Relaxed structures: amorphous B62Al30Y8 oxynitride with 25% N

A learned potential made each cell by melting and quenching, and DFT then relaxed it at 0 K.

A cell of the glass, with its volume free (Al13B26N14O42Y3), relaxed in r2SCAN+rVV10:
98
Lattice="10.5401 0 0 0 10.5401 0 0 0 10.5401" pbc="T T T"
O 10.415 5.081 0.143
O 6.282 4.464 0.175
B 2.12 10.034 0.244
B 0.467 3.868 0.428
B 4.012 6.512 0.735
O 1.392 7.55 1.069
O 6.478 8.648 1.264
Al 10.23 7.216 1.44
Al 4.826 9.235 1.434
B 5.841 4.761 1.457
O 6.135 1.437 1.592
N 4.74 5.66 1.605
O 2.344 9.744 1.558
O 9.426 8.787 1.72
N 0.909 3.824 1.775
N 3.759 7.688 1.767
B 2.317 8.263 2.037
O 7.432 6.708 2.117
B 7.086 8.017 2.367
N 6.628 4.456 2.604
B 5.543 1.069 2.749
O 10.328 5.98 2.744
B 4.221 6.504 2.669
O 4.763 10.419 2.733
B 0.521 4.799 2.773
B 1.567 3.183 2.962
B 7.408 5.576 2.956
O 2.255 2.063 3.078
O 1.973 8.39 3.395
Al 9.025 9.232 3.394
O 7.353 8.72 3.482
Y 2.759 0.166 3.737
N 1.125 4.216 3.931
O 3.978 6.298 3.925
N 9.459 0.388 3.966
B 8.86 1.576 3.987
N 5.68 1.83 3.968
Al 6.667 3.406 4.073
O 8.092 5.548 4.113
O 8.327 2.703 4.155
O 9.933 8.032 4.322
Al 9.589 6.286 4.49
Al 1.071 8.38 4.976
O 1.058 10.167 5.064
B 5.394 1.249 5.219
B 10.389 0.378 5.252
B 1.208 4.795 5.261
O 4.384 0.241 5.371
O 0.172 1.767 5.586
O 6.046 4.211 5.62
Al 3.484 6.162 5.581
N 0.184 5.669 5.73
N 2.47 4.674 6.036
O 2.286 7.44 5.963
B 6.17 5.607 6.067
O 5.035 6.27 6.36
O 9.547 10.359 6.356
N 6.018 1.549 6.547
O 7.378 6.048 6.476
B 0.205 2.362 6.765
O 0.13 8.317 6.768
Al 4.963 0.041 7.028
Al 0.942 6.725 7.025
Al 5.491 3.266 7.123
B 2.52 3.723 7.087
B 9.862 9.29 7.216
O 6.26 9.413 7.44
N 1.199 3.111 7.471
Y 7.952 0.719 7.732
N 3.741 3.303 7.739
O 9.755 2.238 7.858
Al 7.437 5.92 8.183
B 5.947 8.401 8.346
O 3.801 10.533 8.263
O 6.393 4.397 8.358
O 9.229 9.422 8.416
B 0.337 2.881 8.581
O 1.093 6.645 8.714
O 8.953 5.368 8.779
O 6.922 7.514 8.817
B 3.934 2.687 9.009
O 4.741 8.413 8.982
B 3.991 9.608 9.273
N 5.348 2.53 9.441
B 6.002 3.808 9.579
O 7.281 0.356 9.743
B 9.63 5.814 9.834
O 2.572 9.098 9.819
O 3.005 2.251 9.93
Al 2.063 7.332 9.902
N 0.607 2.842 9.981
B 1.724 1.895 10.128
O 3.446 6.318 10.11
Y 8.193 8.915 10.286
O 1.43 0.595 10.428
O 9.402 7.06 10.412
Al 5.838 1.077 10.464
O 4.608 10.246 10.512

A cell of the glass, with its volume free (Al12B26N14O42Y4), relaxed in r2SCAN+rVV10:
98
Lattice="10.4833 0 0 0 10.4833 0 0 0 10.4833" pbc="T T T"
O 2.532 4.525 0.096
N 8.689 8.214 0.083
O 9.952 4.007 0.392
O 9.686 0.909 0.513
O 5.591 1.634 0.461
Al 0.854 5.116 0.542
O 7.801 3.426 0.575
B 8.677 4.484 0.592
O 3.92 8.645 0.56
O 5.572 5.884 0.736
N 8.415 5.87 0.791
Y 3.472 6.495 0.972
B 3.922 9.782 1.072
B 7.942 8.557 1.447
B 4.631 1.672 1.463
N 7.452 9.865 1.477
N 3.849 0.458 1.744
O 1.496 5.756 2.121
B 7.932 6.168 2.111
Al 10.042 0.678 2.236
N 4.594 2.816 2.3
N 7.69 7.531 2.466
Y 6.83 3.077 2.618
O 1.02 3.533 2.597
B 1.828 4.609 2.771
O 1.146 0.739 3.028
O 7.767 5.131 3.014
N 8.749 1.707 3.095
O 9.442 9.701 3.076
Al 7.663 0.028 3.21
O 4.01 6.749 3.244
B 3.617 3.104 3.256
Al 2.935 0.282 3.382
N 3.095 4.467 3.444
O 2.719 8.987 3.548
O 6.313 1.126 3.776
Al 1.116 2.327 3.835
B 7.128 7.815 3.761
B 3.73 5.643 3.942
O 0.518 8.208 3.923
O 2.903 2.115 3.989
B 9.976 9.084 4.173
B 9.057 2.519 4.259
B 1.79 8.383 4.34
N 7.08 9.113 4.418
O 6.561 6.821 4.546
B 5.423 0.911 4.729
O 8.037 3.377 4.747
Al 7.303 5.175 4.776
N 4.269 0.029 4.894
O 10.269 2.568 4.888
O 5.74 4.219 4.902
Y 4.604 8.117 4.984
O 3.973 5.704 5.353
B 8.002 8.945 5.549
N 9.406 9.251 5.465
O 2.201 7.984 5.601
B 4.825 4.716 5.798
O 5.256 1.737 5.9
B 4.084 0.938 6.028
O 7.52 5.421 6.544
Y 7.018 3.077 6.818
O 7.771 8.356 6.823
O 3.151 1.062 6.947
O 7.686 1.033 6.956
O 4.898 4.309 7.096
O 5.225 7.396 7.156
O 1.162 2.328 7.27
Al 1.567 8.075 7.26
Al 9.58 9.083 7.273
Al 6.974 6.871 7.425
O 0.984 9.775 7.521
B 2.1 1.455 7.715
O 10.409 7.646 8.001
B 4.253 7.171 8.124
O 3.004 7.655 8.071
B 7.975 0.699 8.199
B 0.399 3.031 8.192
B 4.668 3.502 8.27
O 9.596 2.75 8.512
O 8.895 10.144 8.527
O 3.347 3.406 8.61
N 5.783 2.845 8.744
O 1.074 4.034 8.88
B 1.251 10.177 8.876
O 1.94 0.878 8.974
O 4.561 6.403 9.238
B 2.388 3.993 9.342
N 7.044 6.626 9.273
N 7.492 1.211 9.498
B 6.209 1.925 9.734
Al 10.475 7.928 9.85
B 5.811 6.234 9.944
O 0.884 9.432 9.919
Al 9.005 2.345 10.157
O 1.01 6.671 10.33
B 8.049 6.893 10.272
Al 8.337 10.198 10.377

A cell of the glass, with its volume free (Al13B26N14O42Y3), relaxed in r2SCAN+rVV10:
98
Lattice="10.3097 0 0 0 10.3097 0 0 0 10.3097" pbc="T T T"
Al 5.678 6.152 0.035
O 8.885 6.586 0.148
B 8.442 9.959 0.098
O 2.086 0.83 0.286
O 8.912 0.84 0.622
Y 7.579 2.902 0.65
O 5.137 9.253 0.588
O 4.2 5.459 0.673
Al 3.601 10.247 0.705
B 8.057 7.406 0.774
N 8.091 8.841 0.873
O 1.728 3.218 1.365
N 6.703 6.905 1.429
O 4.026 1.511 1.513
O 9.334 4.368 1.617
Al 6.447 8.804 1.663
B 9.477 0.949 1.921
O 5.937 2.876 1.974
B 3.998 5.406 1.981
Al 2.007 1.292 2.07
O 0.371 0.589 2.215
B 5.059 1.94 2.329
O 2.794 9.794 2.263
B 1.781 4.123 2.453
B 6.302 6.163 2.636
O 8.558 1.61 2.737
N 2.744 5.104 2.668
B 9.86 4.813 2.799
O 2.69 7.478 2.759
O 5.025 5.764 2.872
B 2.815 8.793 3.186
O 5.981 9.376 3.224
O 0.684 4.185 3.375
O 9.501 5.925 3.472
B 2.422 6.313 3.5
O 5.135 1.325 3.597
O 2.041 1.956 3.696
O 7.148 6.008 3.694
B 8.407 6.711 3.691
B 5.513 0.119 4.041
O 8.362 7.992 3.963
B 8.839 1.78 4.1
O 3.057 9.019 4.512
O 10.075 1.841 4.592
B 1.155 1.59 4.67
O 7.743 1.856 4.907
N 2.015 6.287 4.853
Y 6.509 8.13 5.183
O 5.565 4.006 5.3
Al 1.509 4.625 5.429
O 5.48 10.097 5.366
B 4.328 3.902 5.607
Al 3.018 7.614 5.584
N 1.621 1.056 5.888
O 4.682 7.023 5.995
N 3.098 3.779 6.081
O 7.6 6.264 6.242
B 7.642 1.985 6.274
Al 6.786 4.728 6.366
Y 3.612 0.276 6.516
O 0.341 4.142 6.583
O 8.095 8.489 6.736
O 7.862 3.34 6.768
B 8.395 7.154 6.926
N 7.504 0.894 7.136
B 1.031 1.033 7.147
O 2.968 8.471 7.12
O 9.993 1.421 7.445
Al 8.953 9.994 7.414
Al 9.594 3.246 7.617
O 5.665 5.226 7.684
Al 4.423 6.625 7.715
O 9.401 6.701 7.712
O 0.05 8.936 7.821
Al 3.117 3.725 7.989
N 1.821 0.502 8.249
B 0.078 7.56 8.159
O 2.987 5.558 8.31
O 4.524 0.781 8.428
B 7.291 0.868 8.548
N 4.808 3.182 8.539
Al 1.917 8.942 8.491
B 5.674 4.254 8.732
N 1.236 7.231 8.848
B 5.252 1.843 8.854
O 8.158 10.064 9.047
B 1.821 5.962 9.124
N 2.005 2.848 9.193
N 5.178 7.439 9.15
B 1.988 1.403 9.34
O 9.165 3.774 9.254
N 6.561 1.613 9.46
O 3.261 8.974 9.741
O 6.461 4.631 9.804
B 4.555 8.486 9.813
N 1.285 5.066 10.094
B 1.731 3.706 10.296
Al 9.757 5.09 10.278

A cell of the glass, with its volume free (Al13B26N14O42Y3), relaxed in r2SCAN+rVV10:
98
Lattice="10.3028 0 0 0 10.3028 0 0 0 10.3028" pbc="T T T"
O 1.783 5.486 0.012
B 4.915 6.043 0.068
B 9.36 2.86 0.186
O 9.705 4.266 0.222
N 0.168 9.621 0.289
Al 2.004 9.594 0.523
O 2.621 0.987 0.714
Y 6.878 4.357 0.78
O 5.472 2.639 0.882
O 8.29 2.598 0.994
O 2.324 3.228 1.192
Al 7.601 1.007 1.265
N 5.681 6.298 1.288
Al 1.052 4.573 1.359
O 2.594 8.187 1.494
Al 4.304 7.706 1.591
B 10.152 9.905 1.614
B 2.309 1.92 1.68
O 8.909 0.153 2.121
B 5.4 2.064 2.141
O 0.519 6.267 2.303
O 5.178 9.023 2.252
O 6.442 1.291 2.533
O 0.264 3.51 2.545
B 5.236 5.715 2.529
N 0.812 9.651 2.652
B 9.475 6.263 2.759
Al 1.38 7.889 2.796
O 4.317 2.331 2.902
N 8.733 5.042 2.994
O 4.106 6.362 3.009
O 8.962 7.518 2.964
N 2.147 1.47 3.114
O 5.896 4.623 3.058
B 9.589 3.92 3.324
B 5.854 9.451 3.346
B 1.487 0.235 3.505
N 7.301 9.218 3.465
B 8.407 10.131 3.495
B 7.708 7.854 3.607
B 3.402 1.783 3.759
Al 7.23 5.194 4.064
O 2.223 4.713 4.218
N 6.991 6.932 4.383
O 5.094 9.982 4.376
O 9.01 0.369 4.523
Al 3.115 6.241 4.512
N 2.151 7.793 4.467
O 9.426 3.258 4.589
O 1.59 10.205 4.886
O 3.79 1.518 5.055
B 4.861 0.652 5.266
B 1.494 4.521 5.317
B 2.12 8.915 5.328
B 8.655 3.652 5.712
Y 10.284 1.398 5.803
N 7.778 4.753 5.81
O 0.676 5.428 5.864
O 3.918 5.779 5.937
Al 7.739 6.668 6.012
O 1.613 3.283 6.122
O 5.586 0.811 6.413
N 9.267 7.62 6.576
O 2.541 9.024 6.643
O 8.63 2.764 6.762
B 4.426 4.967 6.85
Al 0.302 6.564 7.098
O 5.689 4.923 7.244
O 7.051 7.815 7.24
B 2.262 3.481 7.32
B 8.425 8.431 7.349
B 5.17 1.514 7.524
Al 7.059 3.823 7.472
O 3.476 4.067 7.536
O 4.71 7.791 7.545
Al 2.556 0.042 7.82
B 5.879 8.319 7.822
N 0.886 0.822 7.9
O 3.892 1.252 8.052
O 5.94 2.474 8.104
O 1.857 6.742 8.215
N 8.484 9.578 8.165
O 1.696 3.064 8.525
Al 3.3 7.747 8.531
B 0.738 2.026 8.678
N 10.175 5.68 8.659
O 6.063 9.33 8.736
O 7.95 4.498 8.958
B 7.319 9.85 8.965
Al 9.792 0.145 9.133
B 1.189 5.921 9.199
O 2.743 9.274 9.221
B 9.268 4.847 9.269
N 9.955 1.995 9.586
Y 3.824 2.962 9.694
O 5.008 4.824 9.809
O 7.501 0.344 10.032
O 4.136 7.12 10.031

A cell of the glass, with its volume free (Al12B26N14O42Y4), relaxed in r2SCAN+rVV10:
98
Lattice="10.3726 0 0 0 10.3726 0 0 0 10.3726" pbc="T T T"
O 6.084 7.975 0.028
B 7.052 9.089 0.004
O 0.589 9.767 0.09
O 4.244 1.837 0.229
B 3.969 3.181 0.425
O 3.809 9.423 0.504
N 6.639 10.277 0.632
O 10.299 5.151 0.774
B 6.348 6.964 0.94
O 7.66 6.506 1.025
Y 3.27 7.38 1.101
Al 7.945 1.008 1.164
B 1.261 9.897 1.301
N 1.881 0.787 1.456
O 4.349 3.869 1.499
Al 5.149 9.884 1.572
N 5.285 6.552 1.813
O 1.506 8.707 1.961
O 7.339 2.377 2.186
O 8.991 0.197 2.311
B 2.665 1.327 2.508
Y 9.439 6.132 2.587
O 4.06 0.731 2.67
B 8.418 3.075 2.753
O 8.204 4.415 2.834
Y 5.882 4.414 2.916
B 5.627 7.335 3.005
N 5.431 8.753 3.081
B 9.721 0.924 3.166
O 2.632 7.138 3.234
N 2.345 2.386 3.372
N 9.54 2.376 3.357
B 1.666 8.278 3.41
O 0.719 4.939 3.462
B 4.879 1.272 3.641
Al 0.745 3.245 3.817
O 0.38 7.669 3.753
O 0.262 0.242 3.937
B 3.379 3.138 4.034
O 6.234 6.527 3.956
O 4.694 2.536 4.065
O 5.9 0.515 4.157
Al 2.1 5.758 4.206
N 8.481 7.401 4.311
O 2.142 9.292 4.327
B 5.7 9.435 4.302
N 3.242 4.373 4.686
B 9.74 7.916 4.729
B 7.359 6.746 4.806
B 1.341 10.324 4.76
O 6.756 3.856 4.931
Y 7.507 1.812 5.449
N 5.759 8.899 5.63
O 0.871 3.177 5.728
O 10.12 8.58 5.848
O 1.64 6.001 5.881
N 1.5 0.765 5.954
B 0.529 1.849 6.024
B 7.093 4.583 6.037
N 7.278 5.994 6.047
O 7.863 10.024 6.107
O 9.6 1.47 6.21
Al 2.319 4.238 6.339
B 4.452 8.796 6.415
B 6.99 8.987 6.358
O 3.914 7.576 6.594
Al 9.575 10.043 6.57
O 3.947 9.971 6.884
O 6.081 1.689 6.988
Al 2.385 6.982 7.147
Al 2.83 0.85 7.22
O 3.183 2.738 7.294
N 7.336 3.802 7.255
B 7.482 6.681 7.28
O 7.375 8.067 7.322
B 6.204 2.874 7.557
O 2.52 5.271 7.938
O 10.064 10.017 8.229
O 1.772 8.041 8.327
B 3.904 3.234 8.407
O 5.244 3.396 8.402
B 7.893 4.522 8.399
N 7.87 5.949 8.459
O 0.06 2.595 8.762
O 2.153 0.766 8.885
Al 0.388 8.631 9.094
B 2.585 4.936 9.283
Al 0.327 0.914 9.352
B 9.284 2.74 9.478
O 8.373 3.749 9.452
N 3.263 3.771 9.619
Al 8.407 6.969 9.841
O 10.23 7.066 9.836
O 8.274 8.72 9.895
O 2.003 5.882 10.189
O 9.117 1.598 10.304
Al 3.079 0.594 10.361
B 0.571 5.962 10.37

A cell of the glass, with its volume free (Al13B26N14O42Y3), relaxed in r2SCAN+rVV10:
98
Lattice="10.248 0 0 0 10.248 0 0 0 10.248" pbc="T T T"
B 5.436 8.86 0.014
Y 2.859 0.489 0.191
B 6.25 3.23 0.17
N 5.717 7.486 0.203
O 0.732 10.239 0.24
N 6.423 9.909 0.416
O 5.026 2.605 0.51
N 0.254 7.316 0.571
O 4.448 5.461 0.815
N 7.432 3.389 0.95
B 7.864 4.792 0.918
Al 8.781 2.042 0.963
Al 0.514 8.924 1.337
B 6.475 0.418 1.636
O 0.532 4.51 1.585
O 3.18 1.914 1.938
B 4.657 2.156 1.883
Al 10.032 6.18 1.881
N 8.273 5.686 1.99
O 2.224 9.246 1.978
O 5.317 0.926 2.185
N 7.772 0.765 2.267
O 9.933 2.381 2.272
Al 4.539 5.123 2.501
B 0.112 3.595 2.633
O 4.904 3.297 2.755
B 7.252 6.044 2.936
N 9.74 9.153 2.868
B 6.222 3.694 3.227
N 6.22 5.112 3.227
B 8.831 10.179 3.161
B 2.754 1.724 3.293
B 2.244 9.543 3.307
O 0.297 6.85 3.446
O 3.221 5.69 3.45
O 7.146 7.359 3.452
B 7.654 1.533 3.563
O 2.792 0.443 3.814
N 7.048 2.754 3.904
O 0.089 4.082 3.891
B 0.163 8.282 3.922
O 2.333 2.744 4.031
O 1.575 8.758 4.237
N 8.541 0.71 4.365
B 6.691 7.836 4.642
Al 0.448 5.561 4.69
B 3.228 5.567 4.789
O 5.482 8.543 4.776
O 9.794 8.253 5.28
B 9.36 1.345 5.369
O 0.461 1.029 5.488
O 4.4 5.406 5.501
O 2.023 5.629 5.484
Al 1.546 2.442 5.582
Al 7.356 3.268 5.602
B 8.896 7.222 5.642
O 9.336 5.962 5.706
N 7.476 7.582 5.842
B 4.89 8.699 5.998
N 8.841 2.41 6.169
Y 1.402 9.396 6.447
O 2.872 1.793 6.495
B 4.953 4.594 6.51
O 3.806 9.308 6.487
N 6.332 4.297 6.581
O 0.72 3.588 6.714
B 9.586 3.383 6.954
B 6.704 7.289 6.983
O 5.443 7.916 7.088
O 4.037 4.221 7.486
O 2.224 7.707 7.614
B 2.86 1.457 7.777
O 8.896 4.122 7.839
Y 2.2 5.473 7.774
O 9.878 9.752 7.938
O 7.048 6.502 8.029
Al 3.845 8.128 8.135
Al 7.284 4.676 8.163
O 1.752 0.786 8.335
O 9.908 7.406 8.4
B 9.31 8.652 8.538
O 3.894 1.635 8.661
O 3.951 6.552 9.027
Al -0.001 0.843 9.136
Al 4.2 3.343 9.062
O 6.015 3.786 9.178
O 0.59 5.454 9.28
N 8.134 8.704 9.329
O 2.549 3.774 9.549
B 0.17 6.757 9.534
O 4.235 9.206 9.57
Al 7.35 7.106 9.729
O 8.481 0.794 9.888
O 10.187 2.508 9.883
O 7.859 5.411 9.921
B 7.684 9.896 9.939
Al 0.931 3.941 10.147
B 4.669 6.48 10.197
